Relaxed point defects in AgCdAlTe3 (Cm)

Each is one defect in a periodic cell, named by the atoms that it adds and removes. Nearby atoms may have rearranged, and its site needn't be the most stable one. Unless it was free, the lattice is the bulk crystal's, which may come from another functional.

One Te vacancy (Ag8Al8Cd8Te23, charge +2), relaxed in r2SCAN+rVV10:
47
Lattice="2.7612 8.8541 -5.8119 2.7612 -8.8541 -5.8119 -12.0668 0 -5.7275" pbc="T T T"
Te -7.198 2.201 -15.884
Cd -3.392 -0.005 -15.486
Te -3.35 -2.26 -13.908
Te -3.346 2.255 -13.913
Al -5.959 -2.239 -13.631
Al -5.955 2.233 -13.629
Al 1.851 0 -13.041
Te -6.645 -4.444 -12.259
Te -6.612 -0.003 -12.275
Te -6.64 4.437 -12.255
Ag -9.271 -0.003 -11.599
Ag -9.297 -4.434 -11.516
Ag -1.939 -2.296 -11.494
Ag -1.94 2.294 -11.498
Ag -9.291 4.426 -11.513
Te -2.595 -4.55 -10.05
Te -9.956 -2.194 -10.111
Te -2.544 0 -10.13
Te -9.954 2.187 -10.11
Te -9.96 6.647 -10.075
Te -2.598 4.545 -10.049
Cd -5.3 -0.004 -9.783
Cd -5.377 -4.432 -9.745
Cd 2.124 -2.227 -9.684
Cd 2.126 2.221 -9.675
Cd -5.379 4.426 -9.737
Te 1.347 -4.436 -8.159
Te -6.142 -2.191 -8.24
Te 1.315 -0.005 -8.197
Te -6.139 2.181 -8.236
Te 1.348 4.434 -8.156
Al -1.22 -4.429 -7.878
Al -8.714 -2.27 -7.874
Al -1.264 -0.002 -7.911
Al -8.711 2.262 -7.874
Al -1.219 4.424 -7.88
Te -9.355 -0.004 -6.561
Te -1.875 -2.211 -6.477
Te -1.871 2.207 -6.475
Te -1.995 -6.619 -6.422
Te -1.996 6.617 -6.429
Ag -4.505 -2.66 -6.166
Ag -4.5 2.648 -6.161
Ag -12.016 -0.001 -5.743
Cd -0.611 -2.301 -3.938
Cd -0.608 2.299 -3.937
Te -1.377 -0.001 -2.453

One Te vacancy (Ag8Al8Cd8Te23, charge -2), relaxed in r2SCAN+rVV10:
47
Lattice="2.7612 8.8541 -5.8119 2.7612 -8.8541 -5.8119 -12.0668 0 -5.7275" pbc="T T T"
Ag -6.516 -0.001 -17.184
Te -7.231 -2.261 -15.84
Te -7.242 2.256 -15.844
Te -3.324 -2.068 -14.081
Te -3.325 2.063 -14.089
Al -5.871 -2.236 -13.636
Al -5.874 2.23 -13.646
Te -6.533 -4.475 -12.253
Te -6.534 4.466 -12.256
Te -6.576 0 -12.237
Ag -1.888 -2.357 -11.679
Ag -1.895 2.363 -11.687
Te -2.52 -4.705 -10.181
Te -9.943 -2.283 -10.172
Te -2.508 0.002 -10.218
Te -9.943 2.275 -10.167
Te -2.532 4.698 -10.179
Cd 2.035 -2.224 -9.825
Cd 2.02 2.217 -9.829
Cd -5.283 0.002 -9.664
Cd -5.302 -4.435 -9.614
Cd -5.316 4.429 -9.61
Te 1.272 -4.456 -8.274
Te 1.274 4.453 -8.273
Te 1.281 -0.004 -8.232
Te -6.013 -2.201 -8.032
Te -6.014 2.194 -8.022
Al -1.334 -4.436 -7.87
Al -8.635 -2.189 -7.932
Al -1.324 0.004 -7.91
Al -8.636 2.182 -7.928
Al -1.331 4.434 -7.873
Te -1.934 -6.71 -6.583
Te -9.466 -0.006 -6.594
Te -1.923 6.713 -6.583
Te -2.135 -2.193 -6.538
Te -2.129 2.196 -6.53
Ag 2.821 -4.498 -5.956
Ag 2.819 4.487 -5.954
Ag 2.778 -0.001 -5.86
Ag -5.171 -1.352 -4.49
Ag -5.157 1.336 -4.465
Cd -7.588 -0.003 -4.355
Cd -0.673 -2.17 -4.059
Cd -0.674 2.158 -4.045
Al -3.856 -0.014 -2.644
Te -1.22 -0.009 -2.329

One Te vacancy (Ag8Al8Cd8Te23, charge +1, atomic moments summing to 0.5 μB), relaxed in r2SCAN+rVV10:
47
Lattice="2.7612 8.8541 -5.8119 2.7612 -8.8541 -5.8119 -12.0668 0 -5.7275" pbc="T T T"
Te -7.222 -2.179 -15.888
Te -7.222 2.178 -15.883
Cd -3.403 -0.007 -15.531
Te -3.332 -2.246 -13.913
Te -3.325 2.236 -13.918
Al -5.945 -2.223 -13.652
Al -5.937 2.216 -13.652
Te -6.621 -4.441 -12.273
Te -6.609 -0.002 -12.269
Al 2.372 -0.001 -12.252
Te -6.619 4.428 -12.269
Ag -9.267 -4.472 -11.508
Ag -1.865 -2.305 -11.502
Ag -1.864 2.29 -11.506
Ag -9.265 4.469 -11.504
Te -9.925 -2.211 -10.127
Te -2.515 -0.005 -10.14
Te -9.923 2.208 -10.125
Te -2.595 4.516 -10.052
Te -2.593 -4.531 -10.049
Cd -5.263 -0.005 -9.78
Cd -5.37 -4.423 -9.734
Cd 2.048 -2.285 -9.738
Cd 2.049 2.285 -9.729
Cd -5.37 4.416 -9.728
Te -6.145 -2.173 -8.217
Te 1.32 -0.003 -8.24
Te -6.141 2.163 -8.215
Te 1.341 -4.448 -8.133
Te 1.342 4.451 -8.13
Al -8.726 -2.24 -7.867
Al -1.25 -0.001 -7.9
Al -8.721 2.23 -7.867
Al -1.238 -4.448 -7.846
Al -1.238 4.447 -7.849
Te -9.565 -0.003 -6.581
Te -1.966 -6.595 -6.469
Te -1.856 -2.208 -6.481
Te -1.849 2.207 -6.481
Te -1.97 6.593 -6.475
Ag -4.483 -2.682 -6.158
Ag -4.477 2.671 -6.157
Ag 2.771 -0.001 -5.9
Cd -0.579 -2.302 -3.924
Cd -0.576 2.304 -3.922
Te -1.661 0.001 -2.767
Ag -0.361 0.002 -0.274

One Te vacancy (Ag8Al8Cd8Te23, charge -3, atomic moments summing to 0.4 μB), loosely relaxed in r2SCAN+rVV10:
47
Lattice="2.7612 8.8541 -5.8119 2.7612 -8.8541 -5.8119 -12.0668 0 -5.7275" pbc="T T T"
Ag -6.541 -0.001 -17.181
Te -3.343 -2.062 -14.112
Te -3.331 2.045 -14.11
Al -5.883 -2.23 -13.633
Al -5.87 2.23 -13.64
Te -6.534 -4.471 -12.235
Te -6.568 0.002 -12.205
Te -6.536 4.465 -12.238
Ag -1.891 -2.33 -11.703
Ag -1.877 2.335 -11.698
Ag -9.245 4.529 -11.658
Te -2.539 -4.605 -10.185
Te -9.929 -2.312 -10.16
Te -2.509 -0.002 -10.2
Te -9.911 2.284 -10.153
Te -2.568 4.598 -10.186
Te 4.78 -2.248 -10.079
Te 4.784 2.247 -10.08
Cd 1.951 -2.22 -9.854
Cd 1.952 2.262 -9.83
Cd -5.299 -4.423 -9.581
Cd -5.268 0.004 -9.625
Cd -5.319 4.4 -9.58
Te 1.257 -4.454 -8.268
Te 1.264 0.006 -8.203
Te 1.247 4.468 -8.217
Te -6.025 -2.19 -7.982
Te -6.02 2.181 -7.966
Al -1.354 -4.443 -7.855
Al -8.649 -2.181 -7.905
Al -1.344 -0.006 -7.881
Al -8.643 2.171 -7.895
Al -1.37 4.444 -7.869
Te -1.917 -6.714 -6.585
Te -9.473 -0.007 -6.552
Te -1.938 6.741 -6.626
Te -2.152 -2.205 -6.502
Te -2.148 2.199 -6.507
Ag 2.816 -4.541 -5.967
Ag 2.778 -0.016 -5.846
Ag -5.006 -1.402 -4.686
Ag -5.082 1.4 -4.563
Cd -7.434 -0.039 -4.365
Cd -0.681 -2.186 -4.03
Cd -0.661 2.177 -4.045
Al -3.789 -0.033 -2.904
Te -1.182 0.003 -2.345

One Al vacancy (Ag8Al7Cd8Te24, charge -3), relaxed in r2SCAN+rVV10:
47
Lattice="2.7612 8.8541 -5.8119 2.7612 -8.8541 -5.8119 -12.0668 0 -5.7275" pbc="T T T"
Te -3.337 -2.143 -13.972
Te -3.338 2.138 -13.973
Al -5.92 -2.213 -13.68
Al -5.921 2.211 -13.681
Te -6.581 -4.443 -12.239
Te -6.604 -0.001 -12.225
Te -6.583 4.441 -12.239
Ag -1.776 -2.272 -11.608
Ag -1.778 2.276 -11.612
Te -2.527 -4.445 -10.089
Te -9.98 -2.242 -10.092
Te 4.816 -2.145 -10.147
Te -2.509 0.001 -10.141
Te 4.816 2.146 -10.148
Te -9.979 2.241 -10.092
Te -2.531 4.444 -10.087
Cd 1.977 -2.309 -9.846
Cd 1.977 2.306 -9.848
Cd -5.273 -4.48 -9.66
Cd -5.26 -0.003 -9.685
Cd -5.277 4.474 -9.658
Te 1.307 0 -8.271
Te 1.289 -4.456 -8.185
Te 1.288 4.452 -8.186
Te -6.099 -2.226 -8.144
Te -6.098 2.219 -8.143
Al -8.697 -2.193 -7.861
Al -1.278 0 -7.857
Al -8.696 2.19 -7.862
Al -1.321 -4.441 -7.772
Al -1.322 4.438 -7.772
Te -1.912 -6.642 -6.549
Te -1.911 6.638 -6.547
Te -1.951 -2.18 -6.446
Te -9.402 -0.001 -6.442
Te -1.953 2.178 -6.444
Ag 2.731 0 -5.874
Ag 2.77 -4.498 -5.833
Ag 2.768 4.5 -5.832
Ag -4.689 -2.053 -5.721
Ag -4.694 2.048 -5.717
Cd -7.809 -0.004 -4.04
Te -5.124 -0.004 -4.008
Cd -0.69 -2.045 -3.811
Cd -0.688 2.045 -3.814
Te -1.776 0.002 -2.379
Ag -0.086 0.001 -0.254

One Al vacancy (Ag8Al7Cd8Te24, charge -2, atomic moments summing to 0.6 μB), relaxed in r2SCAN+rVV10:
47
Lattice="2.7612 8.8541 -5.8119 2.7612 -8.8541 -5.8119 -12.0668 0 -5.7275" pbc="T T T"
Te -3.338 -2.168 -13.968
Te -3.334 2.15 -13.973
Al -5.933 -2.207 -13.688
Al -5.929 2.201 -13.689
Te -6.584 -4.431 -12.246
Te -6.614 -0.002 -12.234
Te -6.583 4.425 -12.244
Ag -1.794 -2.298 -11.601
Ag -1.791 2.285 -11.608
Ag -9.295 4.486 -11.56
Te 4.818 -2.155 -10.164
Te -2.514 -0.006 -10.153
Te 4.821 2.159 -10.164
Te -2.527 -4.501 -10.086
Te -9.984 -2.235 -10.087
Te -9.982 2.237 -10.09
Te -2.524 4.49 -10.099
Cd 1.989 -2.29 -9.847
Cd 1.994 2.297 -9.842
Cd -5.293 -4.473 -9.673
Cd -5.27 -0.009 -9.705
Cd -5.284 4.459 -9.673
Te 1.311 0.002 -8.269
Te 1.296 -4.445 -8.193
Te 1.296 4.449 -8.188
Te -6.096 -2.223 -8.142
Te -6.1 2.206 -8.145
Al -8.703 -2.2 -7.856
Al -1.269 -0.003 -7.871
Al -8.706 2.194 -7.857
Al -1.301 -4.446 -7.758
Al -1.304 4.451 -7.774
Te -1.933 6.645 -6.551
Te -1.921 -6.637 -6.537
Te -1.958 -2.175 -6.453
Te -1.944 2.178 -6.458
Te -9.384 -0.003 -6.43
Ag 2.729 -0.001 -5.871
Ag 2.771 -4.48 -5.834
Ag -4.701 -2.023 -5.721
Ag -4.681 2.046 -5.737
Cd -7.842 -0.018 -3.995
Te -5.116 0.014 -3.966
Cd -0.687 -2.051 -3.809
Cd -0.684 2.052 -3.81
Te -1.756 0.002 -2.367
Ag -0.067 0.001 -0.228

One interstitial Te atom (Ag8Al8Cd8Te25, charge -2), loosely relaxed in r2SCAN+rVV10:
49
Lattice="2.7612 8.8541 -5.8119 2.7612 -8.8541 -5.8119 -12.0668 0 -5.7275" pbc="T T T"
Te -7.191 2.215 -15.719
Te -3.449 2.211 -13.984
Al -5.98 -2.593 -13.936
Al -6.032 2.227 -13.353
Te -6.455 -0.538 -12.581
Te -6.423 4.976 -12.571
Te -6.747 -4.521 -12.268
Ag -9.025 0.197 -11.791
Ag -8.992 4.241 -11.786
Ag -1.989 -2.25 -11.686
Ag -1.926 2.212 -11.685
Ag 5.417 -0.023 -11.475
Te -6.661 2.221 -10.836
Te -2.506 -0.001 -10.152
Te -2.506 4.431 -10.156
Te -2.655 -4.326 -9.982
Cd 2.114 2.22 -9.837
Cd -5.481 -4.391 -9.71
Cd 2.12 -2.266 -9.684
Cd -5.246 0.186 -9.664
Cd -5.48 8.811 -9.715
Cd -5.231 4.207 -9.592
Te -6.115 -2.042 -8.287
Te 1.308 0.029 -8.266
Te -6.12 6.469 -8.278
Te 1.312 4.392 -8.244
Te 1.228 -4.419 -8.095
Al -8.737 -1.831 -8.132
Al -1.274 0.011 -7.896
Al -1.273 4.412 -7.9
Al -1.35 -4.356 -7.794
Al -8.625 2.212 -7.765
Al -1.352 8.774 -7.792
Te -6.049 2.195 -7.417
Te -1.995 -6.643 -6.494
Te -9.511 0.091 -6.458
Te -1.933 2.212 -6.451
Te -1.997 -2.135 -6.405
Te -2.007 6.553 -6.407
Ag -4.744 -2.174 -5.884
Ag 2.659 -4.404 -5.666
Ag -4.41 2.213 -5.174
Te 2.025 -1.952 -4.62
Te 2.029 6.376 -4.617
Te 1.989 2.216 -4.272
Te -5.416 -0.106 -4.169
Cd -0.641 -2.176 -3.863
Cd -0.723 2.208 -3.81
Te -1.535 -0.015 -2.282

One interstitial Te atom (Ag8Al8Cd8Te25, charge -1, atomic moments summing to 0.5 μB), loosely relaxed in r2SCAN+rVV10:
49
Lattice="2.7612 8.8541 -5.8119 2.7612 -8.8541 -5.8119 -12.0668 0 -5.7275" pbc="T T T"
Te -7.14 2.233 -15.623
Cd -2.736 -0.053 -15.491
Al -6.011 -2.54 -13.88
Te -3.464 2.169 -13.909
Al -6.019 2.209 -13.198
Te -6.646 -0.442 -12.536
Te -6.614 4.866 -12.543
Te -6.767 -4.49 -12.222
Ag -1.866 -2.323 -11.687
Ag -9.222 0.12 -11.704
Ag -1.905 2.243 -11.651
Ag -9.184 4.303 -11.698
Ag 5.257 0.021 -11.456
Te -6.151 2.254 -10.361
Te -2.36 -0.041 -10.203
Te -2.341 4.543 -10.224
Cd -5.104 -0.335 -10.139
Cd -5.085 4.776 -10.106
Te -2.715 -4.326 -10.003
Te -9.935 2.205 -10.016
Cd 2.175 2.231 -9.857
Cd 2.031 -2.253 -9.66
Cd -5.53 -4.45 -9.637
Te 1.311 0.068 -8.271
Te 1.325 4.383 -8.255
Te -6.138 -2.096 -8.241
Te -6.147 6.47 -8.193
Te 1.25 -4.462 -8.132
Al -8.757 -1.873 -8.057
Al -1.257 0.012 -7.889
Al -1.247 4.446 -7.907
Al -1.335 -4.388 -7.849
Al -8.791 2.15 -7.656
Te -6.272 1.786 -7.418
Te -1.973 -6.628 -6.492
Te -1.926 2.238 -6.487
Te -1.935 6.599 -6.459
Te -1.926 -2.146 -6.446
Te -9.669 -0.007 -6.367
Ag -4.635 -2.022 -5.904
Ag 2.632 -4.449 -5.687
Ag -4.445 2.336 -5.396
Te 2.001 -2.047 -4.531
Te 1.963 6.441 -4.525
Te -5.435 0.011 -4.218
Cd -0.61 2.229 -3.918
Cd -0.692 -2.163 -3.848
Te -1.514 0.053 -2.338
Al -4.096 -0.013 -2.037

One interstitial Al atom (Ag8Al9Cd8Te24, charge +3), relaxed in r2SCAN+rVV10:
49
Lattice="2.7612 8.8541 -5.8119 2.7612 -8.8541 -5.8119 -12.0668 0 -5.7275" pbc="T T T"
Te -3.382 -2.095 -13.94
Te -3.327 2.214 -13.882
Al -5.974 -2.217 -13.665
Al -5.925 2.213 -13.687
Te -6.673 0.005 -12.325
Te -6.674 4.419 -12.324
Te -6.577 -4.433 -12.238
Ag -1.837 -2.345 -11.71
Ag -9.256 -4.446 -11.573
Ag -1.888 2.212 -11.511
Te -9.949 -6.642 -10.102
Te -2.537 -4.44 -10.148
Te -9.94 -2.238 -10.1
Te -9.934 2.209 -10.116
Te -9.943 6.661 -10.103
Te -2.679 -0.043 -9.982
Te -2.68 4.468 -9.98
Cd -5.614 -0.204 -9.779
Cd 2.136 2.214 -9.769
Cd -5.614 4.631 -9.782
Cd -5.294 -4.51 -9.706
Cd 2.167 -2.205 -9.717
Al -3.365 2.212 -8.745
Te -6.091 2.216 -8.295
Te 1.3 -4.37 -8.168
Te 1.352 0.008 -8.203
Te 1.35 4.416 -8.202
Te -6.143 -2.333 -8.123
Al -1.279 -4.478 -7.89
Al -8.735 -2.213 -7.848
Al -1.171 -0.151 -7.798
Al -8.833 2.21 -7.8
Al -1.173 4.576 -7.797
Te -1.98 -6.64 -6.456
Te -1.846 2.211 -6.477
Te -1.927 -2.304 -6.422
Te -9.343 0.003 -6.422
Te -1.929 6.728 -6.422
Ag -4.595 -2.087 -5.892
Ag -4.607 2.212 -5.899
Ag -12.024 0.016 -5.765
Ag 2.753 -0.037 -5.825
Ag 2.75 4.455 -5.823
Te -5.293 0.011 -4.333
Cd -0.592 -2.225 -3.904
Cd -8.05 0.084 -3.896
Cd -0.521 2.215 -3.589
Te -1.462 -0.057 -2.359
Al -4.04 0.049 -2.074

Te in place of one Ag atom (Ag7Al8Cd8Te25, charge +3), loosely relaxed in r2SCAN+rVV10:
48
Lattice="2.7612 8.8541 -5.8119 2.7612 -8.8541 -5.8119 -12.0668 0 -5.7275" pbc="T T T"
Te -3.316 -2.218 -13.969
Te -3.31 2.217 -13.972
Al -5.857 -2.204 -13.552
Al -5.853 2.204 -13.549
Te -6.624 0 -12.252
Te -6.563 -4.427 -12.238
Te -6.562 4.427 -12.234
Ag -9.234 4.384 -11.651
Ag -9.235 -4.392 -11.645
Ag -1.904 -2.232 -11.578
Ag -1.901 2.233 -11.58
Ag -9.29 0.004 -11.515
Te 5.378 0.004 -11.319
Te -2.537 -4.465 -10.131
Te -9.948 -2.245 -10.106
Te -2.533 0.001 -10.134
Te -9.954 2.248 -10.104
Te -2.53 4.461 -10.124
Te 4.734 2.439 -10.025
Cd -5.271 -4.426 -9.687
Cd 1.855 -2.211 -9.732
Cd -5.282 -0.006 -9.729
Cd 1.847 2.198 -9.732
Cd -5.267 4.429 -9.683
Te 1.294 -4.464 -8.191
Te -6.069 -2.21 -8.177
Te -6.061 2.208 -8.187
Te 1.295 4.457 -8.196
Te 1.319 -0.007 -8.141
Al -1.295 -4.436 -7.883
Al -8.641 -2.279 -7.89
Al -1.281 -0.002 -7.891
Al -8.634 2.283 -7.897
Al -1.291 4.429 -7.874
Te -1.985 -6.644 -6.497
Te -1.973 -2.213 -6.51
Te -9.132 0.005 -6.516
Te -1.972 2.207 -6.503
Te -1.989 6.636 -6.494
Ag -4.65 -2.194 -5.821
Ag -4.649 2.189 -5.822
Te -5.277 -0.002 -4.311
Te 1.98 6.414 -4.223
Cd -0.638 -2.301 -4.026
Cd -0.647 2.285 -4.014
Cd -8.033 -0.005 -3.844
Te -1.495 -0.013 -2.535
Al -4.095 -0.005 -2.03

Te in place of one Ag atom (Ag7Al8Cd8Te25, charge +1), relaxed in r2SCAN+rVV10:
48
Lattice="2.7612 8.8541 -5.8119 2.7612 -8.8541 -5.8119 -12.0668 0 -5.7275" pbc="T T T"
Te -6.306 0.003 -16.414
Te -3.365 -2.191 -13.97
Te -3.366 2.199 -13.965
Al -5.921 -2.235 -13.525
Al -5.921 2.244 -13.52
Te -6.55 -4.5 -12.2
Te -6.638 0.003 -12.212
Te -6.55 4.503 -12.191
Ag -9.245 -4.477 -11.657
Ag -1.881 -2.213 -11.624
Ag -1.876 2.208 -11.622
Ag -9.324 -0.003 -11.493
Te -2.508 -4.447 -10.168
Te -2.504 4.441 -10.164
Te -9.969 -2.299 -10.129
Te -2.54 -0.002 -10.148
Te -9.971 2.295 -10.132
Te 4.646 -2.448 -9.942
Te 4.646 2.45 -9.939
Cd 1.753 -2.215 -9.781
Cd 1.754 2.201 -9.779
Cd -5.235 -4.481 -9.68
Cd -5.288 -0.001 -9.699
Cd -5.229 4.483 -9.673
Te 1.295 -4.491 -8.233
Te -6.049 -2.25 -8.215
Te 1.287 -0.008 -8.154
Te -6.046 2.249 -8.215
Te 1.297 4.48 -8.236
Al -1.29 -4.442 -7.911
Al -8.622 -2.251 -7.927
Al -1.316 -0.005 -7.897
Al -8.62 2.253 -7.932
Al -1.287 4.43 -7.906
Te -1.977 -6.681 -6.584
Te -9.14 0.003 -6.594
Te -1.981 6.67 -6.584
Te -1.957 -2.231 -6.528
Te -1.956 2.219 -6.522
Ag 2.818 4.476 -5.929
Ag -4.627 -2.196 -5.841
Ag -4.628 2.189 -5.84
Te -5.334 -0.004 -4.366
Cd -0.689 -2.151 -4.003
Cd -0.689 2.138 -3.994
Cd -8.08 0.005 -3.912
Te -1.378 -0.01 -2.371
Al -3.958 -0.007 -2.202

Te in place of one Al atom (Ag8Al7Cd8Te25, charge +1), relaxed in r2SCAN+rVV10:
48
Lattice="2.7612 8.8541 -5.8119 2.7612 -8.8541 -5.8119 -12.0668 0 -5.7275" pbc="T T T"
Cd -2.644 -0.002 -15.495
Te -3.358 -2.224 -13.97
Te -3.361 2.22 -13.971
Al -5.943 -2.198 -13.646
Al -5.945 2.192 -13.645
Te -6.589 -4.42 -12.26
Te -6.585 4.414 -12.257
Te -6.612 -0.003 -12.236
Ag -1.978 -2.26 -11.588
Ag -1.978 2.267 -11.591
Ag -9.242 -4.431 -11.526
Ag -9.242 4.433 -11.534
Te -2.543 0.003 -10.151
Te -9.954 -6.642 -10.078
Te -2.584 -4.468 -10.085
Te -9.953 -2.204 -10.088
Te -9.944 2.203 -10.094
Te -2.581 4.467 -10.082
Te -9.954 6.639 -10.078
Cd -5.346 -4.429 -9.707
Cd 2.141 -2.278 -9.696
Cd -5.298 0 -9.72
Cd 2.141 2.262 -9.692
Cd -5.342 4.423 -9.705
Te -6.108 -2.203 -8.171
Te 1.338 -0.009 -8.249
Te -6.105 2.199 -8.165
Te 1.309 -4.447 -8.121
Te 1.308 4.437 -8.128
Al -1.28 -4.292 -7.876
Al -1.24 -0.006 -7.935
Al -1.28 4.284 -7.871
Al -8.693 -2.233 -7.846
Al -8.691 2.23 -7.848
Te -1.944 -2.124 -6.485
Te -9.351 -0.001 -6.452
Te -1.936 2.112 -6.483
Te -2.067 -6.239 -6.294
Te -2.069 6.227 -6.295
Ag 2.766 -0.004 -5.877
Ag -4.624 -2.268 -5.847
Ag -4.612 2.269 -5.845
Ag -12.02 -0.003 -5.736
Te -5.35 0 -4.444
Cd -0.634 -2.336 -3.986
Cd -0.624 2.33 -3.983
Te -1.262 -0.001 -2.456
Te -4.068 -0.003 -1.965

Ag in place of one Te atom (Ag9Al8Cd8Te23, charge +1), loosely relaxed in r2SCAN+rVV10:
48
Lattice="2.7612 8.8541 -5.8119 2.7612 -8.8541 -5.8119 -12.0668 0 -5.7275" pbc="T T T"
Te -3.326 2.236 -13.951
Te -3.302 -2.164 -13.925
Al -5.907 -2.188 -13.68
Al -5.934 2.177 -13.685
Te -6.614 -4.393 -12.265
Te -6.624 -0.005 -12.265
Te -6.588 4.397 -12.266
Ag -1.917 2.371 -11.576
Ag -9.294 -4.352 -11.526
Ag -1.858 -2.287 -11.522
Ag -9.288 0.017 -11.53
Te -2.505 0.051 -10.154
Te -9.953 -6.624 -10.115
Te -9.923 6.617 -10.113
Te -2.617 -4.524 -10.049
Te -10.019 -2.167 -10.011
Te -9.998 2.207 -10.022
Te -2.642 4.542 -9.984
Cd -5.261 0.004 -9.778
Cd 2.122 2.169 -9.774
Cd -5.392 -4.41 -9.723
Cd -5.491 4.428 -9.667
Cd 2.179 -2.222 -9.644
Ag -2.787 7.377 -9.56
Te 1.3 -4.434 -8.154
Te -6.164 -2.164 -8.217
Te 1.324 0.007 -8.168
Te -6.154 2.149 -8.172
Te 1.305 4.386 -8.217
Al -1.264 0.004 -7.898
Al -1.277 -4.445 -7.848
Al -8.744 -2.172 -7.779
Al -8.74 2.192 -7.782
Al -1.248 4.434 -7.755
Te -2.018 -6.628 -6.467
Te -1.872 -2.199 -6.447
Te -1.898 2.175 -6.422
Te -1.923 6.617 -6.362
Te -9.298 0.012 -6.295
Ag -4.524 -2.561 -6.123
Ag -4.561 2.482 -6.012
Ag 2.782 4.365 -5.856
Cd -0.701 -2.159 -3.821
Cd -7.76 0.103 -3.797
Cd -0.668 2.177 -3.828
Te -1.697 0.019 -2.384
Al -4.339 0.036 -2.184
Ag -0.034 0.004 -0.074

Ag in place of one Te atom (Ag9Al8Cd8Te23, charge +3), relaxed in r2SCAN+rVV10:
48
Lattice="2.7612 8.8541 -5.8119 2.7612 -8.8541 -5.8119 -12.0668 0 -5.7275" pbc="T T T"
Te -7.167 -2.116 -15.915
Cd -3.289 0.121 -15.556
Te -3.361 -2.153 -13.976
Al -5.931 2.253 -13.701
Al -5.978 -2.178 -13.639
Al 1.865 0.091 -13.069
Te -6.692 4.496 -12.423
Te -6.627 -4.375 -12.272
Te -6.585 0.063 -12.297
Ag -9.238 0.098 -11.655
Ag -1.927 2.242 -11.552
Ag -9.261 -4.369 -11.48
Ag -9.289 4.5 -11.488
Ag -1.856 -2.22 -11.445
Te -9.932 -2.091 -10.176
Te -9.926 -6.632 -10.139
Te -2.579 -4.525 -10.083
Te -2.55 0.029 -10.121
Te -9.928 2.25 -10.13
Te -2.559 4.55 -10.124
Cd -5.526 4.49 -9.946
Cd -5.364 -4.327 -9.763
Cd -5.304 0.063 -9.8
Cd 2.173 2.275 -9.725
Cd 2.204 -2.202 -9.543
Te -6.133 2.279 -8.283
Te -6.129 -2.105 -8.241
Te 1.328 0.078 -8.223
Te 1.436 4.482 -8.183
Te -6.081 -6.508 -8.133
Te 1.366 -4.426 -8.121
Al -1.201 -4.376 -7.904
Al -8.703 -2.164 -7.942
Al -1.238 0.024 -7.918
Al -8.711 2.331 -7.886
Al -1.114 4.453 -7.937
Ag -3.874 4.948 -7.652
Te -9.38 0.067 -6.6
Te -1.87 -2.173 -6.498
Te -1.826 2.261 -6.505
Te -1.99 -6.546 -6.44
Te -1.828 6.654 -6.363
Ag -4.483 2.624 -6.171
Ag -4.512 -2.497 -6.143
Cd -0.572 -2.259 -3.985
Cd -0.576 2.372 -3.961
Te -1.409 0.049 -2.563
Ag -0.006 0.046 -0.152

Ag in place of one Te atom (Ag9Al8Cd8Te23, charge -1), relaxed in r2SCAN+rVV10:
48
Lattice="2.7612 8.8541 -5.8119 2.7612 -8.8541 -5.8119 -12.0668 0 -5.7275" pbc="T T T"
Ag -6.51 0.001 -17.29
Te -7.074 -2.226 -15.744
Te -7.051 2.181 -15.661
Cd -2.605 -0.003 -15.393
Te -3.462 -2.212 -13.882
Te -3.413 2.231 -13.886
Al -6.1 -2.24 -13.259
Al -6.016 2.235 -13.188
Ag -6.806 -0.006 -12.412
Te -6.559 -4.669 -12.195
Te -6.531 4.673 -12.19
Ag -1.823 -2.222 -11.658
Ag -9.257 -4.59 -11.579
Ag -1.799 2.237 -11.645
Ag -9.237 4.543 -11.626
Te -2.539 0.008 -10.189
Te -2.531 4.455 -10.153
Te -2.523 -4.438 -10.145
Te -9.857 -2.309 -10.116
Cd -5.38 0.063 -10.106
Te -9.845 2.287 -10.118
Cd 2.25 -2.238 -9.789
Cd 2.264 2.215 -9.784
Cd -5.301 -4.492 -9.651
Cd -5.302 4.523 -9.632
Te -6.015 -2.11 -8.31
Te 1.323 -0.009 -8.297
Te -6.018 2.158 -8.262
Te 1.368 -4.436 -8.224
Te 1.36 4.42 -8.247
Al -1.226 -4.442 -7.925
Al -8.586 -2.127 -7.857
Al -1.278 -0.001 -7.945
Al -1.232 4.443 -7.933
Al -8.594 2.132 -7.846
Te -1.866 -6.644 -6.487
Te -1.904 -2.216 -6.504
Te -1.899 2.217 -6.506
Te -1.882 6.641 -6.492
Te -9.321 -0.002 -6.427
Ag -4.63 -2.179 -5.88
Ag 2.444 -0.012 -5.788
Ag -4.616 2.187 -5.846
Te -5.338 -0.003 -4.302
Cd -0.568 -2.206 -3.964
Cd -0.559 2.205 -3.967
Te -1.37 0.002 -2.379
Al -3.981 -0.002 -2.108

Ag in place of one Te atom (Ag9Al8Cd8Te23, charge -3), relaxed in r2SCAN+rVV10:
48
Lattice="2.7612 8.8541 -5.8119 2.7612 -8.8541 -5.8119 -12.0668 0 -5.7275" pbc="T T T"
Cd -2.632 -0.005 -15.407
Te -3.62 -2.231 -13.959
Te -3.625 2.217 -13.956
Al -6.46 -2.023 -13.366
Al -6.464 2.016 -13.379
Ag -7.679 0.003 -12.351
Ag -4.922 -0.005 -12.408
Te -6.687 -4.525 -12.244
Te -6.677 4.517 -12.248
Ag -2.045 -2.141 -11.649
Ag 5.451 0.002 -11.591
Ag -2.044 2.149 -11.649
Te -9.958 -6.535 -10.111
Te -2.6 -4.425 -10.092
Te -9.822 -1.954 -10.138
Te -9.817 1.964 -10.141
Te -2.593 4.43 -10.09
Te -9.96 6.547 -10.101
Te -2.697 0.006 -10.006
Cd -5.664 -0.006 -9.878
Cd -5.411 -4.458 -9.698
Cd 2.136 -2.096 -9.736
Cd 2.139 2.098 -9.736
Cd -5.404 4.449 -9.701
Te 1.298 -4.411 -8.247
Te 1.303 4.41 -8.239
Te -6.124 -2.223 -8.109
Te -6.126 2.214 -8.112
Al -0.956 0.008 -8.047
Al -1.293 -4.437 -7.858
Te 1.744 0 -7.884
Al -1.289 4.439 -7.853
Al -8.729 -2.196 -7.81
Al -8.73 2.192 -7.809
Te -1.862 -2.201 -6.479
Te -1.869 2.206 -6.474
Te -2.03 -6.663 -6.448
Te -9.392 -0.002 -6.385
Te -2.028 6.667 -6.447
Ag 2.691 -4.269 -5.811
Ag -4.563 -2.219 -5.784
Ag -4.574 2.224 -5.785
Ag 2.704 4.29 -5.801
Te -5.362 0.001 -4.293
Cd -0.508 -2.236 -3.954
Cd -0.503 2.233 -3.957
Te -1.467 0.001 -2.417
Al -4.061 0.002 -2.065
